Relaxed structures from a DFT study of the 180° domain wall on (11-20) in wurtzite Al0.583In0.417N

They can include metastable forms and reference structures, such as a clean host or a free molecule. Learned potentials proposed many of the starting structures, and made any amorphous part.

The alloy with the wall at one place (Al70In50N120), relaxed in r2SCAN+rVV10:
240
Lattice="10.5751 0 0 0 11.351 0 -0.0464 2.7986 24.646" pbc="T T T"
N 0.22 4.894 0.582
N 0.491 10.526 0.681
N 2.99 2.938 0.828
N 3.027 8.818 0.836
Al 10.461 8.776 0.801
Al 2.406 10.644 0.848
In 5.144 3.124 0.859
Al 10.262 3.136 0.862
In 2.403 4.951 0.907
Al 7.608 4.959 0.892
N 5.669 5.16 0.884
Al 4.929 8.759 0.857
In 7.724 10.641 0.905
N 8.582 8.766 1.016
N 8.267 3.199 1.074
N 5.521 10.54 1.052
In 10.427 0.351 2.323
N 5.484 7.737 2.324
N 0.564 7.884 2.293
N 2.985 0.306 2.412
Al 2.419 2.171 2.442
N 0.534 2.368 2.351
In 10.312 5.933 2.378
Al 2.434 7.872 2.426
Al 4.919 0.292 2.478
N 8.32 0.53 2.495
N 8.197 5.729 2.486
Al 4.985 5.924 2.454
N 5.691 2.042 2.608
Al 7.603 2.239 2.58
In 7.597 7.746 2.551
N 3.071 6.035 2.662
N 5.693 4.86 3.884
N 2.833 8.891 4.006
Al 2.442 10.776 4.039
N 3.042 3.123 4.062
Al 5.009 3.073 4.083
Al 7.606 4.937 4.082
Al 2.388 4.973 4.133
In 4.973 8.819 4.101
In 10.387 8.776 4.102
N 0.569 10.753 4.067
In 7.574 10.766 4.139
N 5.452 10.88 4.092
N 8.119 3.104 4.206
In 10.295 3.158 4.162
N 0.502 5.142 4.201
N 8.252 8.769 4.292
In 5.005 5.847 5.645
N 8.34 5.971 5.561
N 3.077 11.768 5.564
Al 2.455 2.231 5.728
N 5.6 2.235 5.727
Al 10.278 5.91 5.727
N 5.86 7.777 5.732
In 10.268 11.691 5.729
Al 4.988 11.756 5.68
Al 7.561 2.196 5.798
N 2.892 5.727 5.776
In 2.275 7.763 5.784
Al 7.753 7.808 5.814
N 0.571 2.26 5.909
N 8.152 11.764 5.894
N 0.144 7.719 5.966
N 0.355 4.901 7.215
N 5.714 10.797 7.152
N 8.424 2.952 7.324
Al 4.957 3.091 7.329
N 0.249 10.472 7.342
In 2.357 10.697 7.291
N 3.019 3.109 7.392
Al 10.338 3.112 7.38
N 5.574 4.835 7.378
Al 2.294 4.906 7.369
In 7.689 4.96 7.362
In 5.104 8.788 7.432
Al 7.611 10.708 7.35
Al 10.198 8.739 7.475
N 8.237 8.789 7.463
N 2.99 8.667 7.573
N 5.794 2.305 8.816
Al 7.684 2.219 8.916
N 8.076 11.7 8.899
N 0.383 2.345 9.015
Al 2.29 2.274 8.998
N 2.735 5.883 9.012
In 4.934 5.975 9.043
In 10.319 5.954 8.974
In 5.047 11.683 8.984
In 10.241 11.66 8.994
N 2.903 11.859 8.981
N 8.172 6.039 9.134
Al 2.3 7.77 9.074
Al 7.679 7.844 9.089
N 0.398 7.984 9.065
N 5.799 7.947 9.249
N 8.376 3.244 10.422
N 2.779 3.149 10.646
In 4.917 3.084 10.591
Al 10.305 3.161 10.619
Al 7.643 5.028 10.643
N 0.306 10.497 10.629
In 2.442 10.597 10.636
In 7.574 10.551 10.639
N 0.397 4.886 10.662
Al 2.254 4.974 10.665
N 5.773 4.998 10.724
N 3.084 8.502 10.654
N 8.403 8.565 10.677
Al 4.987 8.747 10.743
Al 10.306 8.734 10.684
N 5.396 10.583 10.812
N 5.607 1.953 12.243
In 7.693 2.281 12.221
Al 2.343 7.754 12.249
Al 2.263 2.257 12.294
N 0.315 2.362 12.312
N 2.777 5.875 12.302
N 8.087 5.896 12.312
In 10.245 5.959 12.33
Al 7.651 7.772 12.251
N 0.454 7.963 12.294
N 5.768 8.035 12.315
N 8.281 11.645 12.265
In 10.371 11.642 12.307
N 3.03 11.863 12.273
In 4.951 6.04 12.377
Al 4.92 11.594 12.352
N 3.151 8.678 13.672
N 8.432 8.671 13.701
N 2.823 3.077 13.909
In 5.005 3.058 13.912
N 0.392 4.832 13.945
Al 2.289 4.869 13.898
Al 7.578 4.983 13.918
Al 5.043 8.822 13.865
Al 10.333 8.771 13.873
In 2.497 10.675 13.948
Al 10.212 3.162 13.969
N 5.691 5 14.037
N 0.321 10.508 13.978
In 7.666 10.624 13.955
N 5.426 10.702 14.003
N 8.273 3.231 14.052
N 5.249 7.734 15.424
Al 3.011 2.23 15.638
N 2.594 5.707 15.577
N 7.647 5.886 15.556
In 3.015 7.747 15.586
N 10.511 7.987 15.619
Al 8.296 2.203 15.704
N 10.205 2.363 15.724
In 0.405 5.938 15.724
Al 5.717 5.922 15.652
In 8.3 7.852 15.656
In 0.25 11.69 15.713
Al 5.679 11.697 15.67
N 2.396 11.848 15.715
N 4.96 2.089 15.807
N 7.665 11.736 15.795
N 2.304 3.236 17.079
N 5.121 10.715 17.134
Al 5.685 3.129 17.217
Al 3.085 4.976 17.228
N 5.058 4.99 17.246
N 7.592 2.963 17.287
Al 0.404 3.177 17.268
In 8.3 4.963 17.31
Al 0.357 8.731 17.314
In 5.709 8.712 17.25
N 10.223 10.483 17.346
In 3.018 10.642 17.319
Al 8.338 10.706 17.304
N 2.259 8.648 17.377
N 10.423 4.956 17.488
N 7.829 8.893 17.473
Al 8.385 2.167 18.847
In 2.99 2.252 18.84
N 5.089 2.323 18.763
N 7.869 11.712 18.806
N 10.317 2.329 18.866
N 2.41 5.91 18.88
Al 5.57 5.947 18.866
N 7.474 6.167 18.867
N 4.814 7.669 18.872
Al 2.931 7.76 18.904
Al 8.397 7.831 18.947
N 10.345 7.765 18.937
In 5.701 11.666 18.942
Al 0.477 5.932 18.956
In 0.365 11.624 19.004
N 2.492 11.573 19.145
N 2.319 8.775 20.405
N 7.885 2.938 20.504
Al 0.347 3.148 20.505
N 2.243 3.319 20.512
Al 3.021 5.042 20.52
In 8.311 5.05 20.499
N 10.428 4.969 20.453
N 4.975 5.187 20.528
Al 0.388 8.732 20.549
In 5.743 3.161 20.564
N 7.826 8.584 20.577
In 5.687 8.654 20.556
Al 3.002 10.577 20.628
In 8.357 10.633 20.564
N 4.931 10.644 20.691
N 10.465 10.545 20.763
N 4.986 13.251 22.08
In 2.893 13.445 22.114
Al 8.41 13.433 22.121
N 10.406 13.447 22.143
N 2.509 5.763 22.201
Al 5.648 5.976 22.166
N 7.56 6.084 22.195
In 3.034 7.821 22.201
Al 8.34 7.808 22.227
N 10.281 7.95 22.181
N 2.348 11.396 22.226
Al 5.63 11.525 22.215
N 7.531 11.736 22.182
In 0.391 5.909 22.293
Al 0.46 11.537 22.253
N 5.135 7.757 22.41
N 7.698 2.929 23.61
N 4.988 4.971 23.597
Al 0.402 8.836 23.733
Al 0.459 3.041 23.777
In 5.517 2.957 23.786
Al 3.068 4.898 23.778
N 7.643 8.597 23.81
Al 5.717 8.798 23.845
N 2.306 8.953 23.817
Al 3.047 10.646 23.811
N 5.043 10.61 23.808
In 8.302 10.599 23.797
N 10.475 10.642 23.801
N 2.409 3.15 23.903
In 8.182 4.929 23.852
N 10.362 4.786 24.004
